Relaxed crystal structures

BaCdO2 (P3121), relaxed in r2SCAN+U:
{"group": "P3_121", "cell": {"a": 6.15, "c": 7.183}, "sites": [["Cd", "3a", 0.3879, 0, "1/3"], ["Ba", "3b", 0.3502, 0, "5/6"], ["O", "6c", 0.4109, 0.3351, 0.2273]]}

BaCdO2 (P-4m2), relaxed in r2SCAN+U:
{"group": "P-4m2", "cell": {"a": 4.357, "c": 3.794}, "sites": [["Ba", "1a", 0, 0, 0], ["Cd", "1c", 0.5, 0.5, 0.5], ["O", "2g", 0, 0.5, 0.389]]}

BaFeO2 (P4/mmm), relaxed in r2SCAN+U:
{"group": "P4/mmm", "cell": {"a": 4.063, "c": 3.821}, "sites": [["Ba", "1a", 0, 0, 0], ["Fe", "1d", 0.5, 0.5, 0.5], ["O", "2e", 0, 0.5, 0.5]]}

BaFeO2 (P4/mmm), relaxed in r2SCAN:
{"group": "P4/mmm", "cell": {"a": 4.017, "c": 3.868}, "sites": [["Ba", "1a", 0, 0, 0], ["Fe", "1d", 0.5, 0.5, 0.5], ["O", "2e", 0, 0.5, 0.5]]}

BaCoO2 (Cmmm), relaxed in r2SCAN+U:
{"group": "Cmmm", "cell": {"a": 5.642, "b": 5.766, "c": 3.803}, "sites": [["Ba", "2a", 0, 0, 0], ["Co", "2c", 0.5, 0, 0.5], ["O", "4f", 0.25, 0.25, 0.5]]}

BaFeO2 (P42/mmc), relaxed in r2SCAN+U:
{"group": "P4_2/mmc", "cell": {"a": 3.97, "c": 8.074}, "sites": [["Fe", "2a", 0, 0, 0], ["Ba", "2f", 0.5, 0.5, 0.25], ["O", "2e", 0, 0, 0.25], ["O", "2c", 0, 0.5, 0]]}
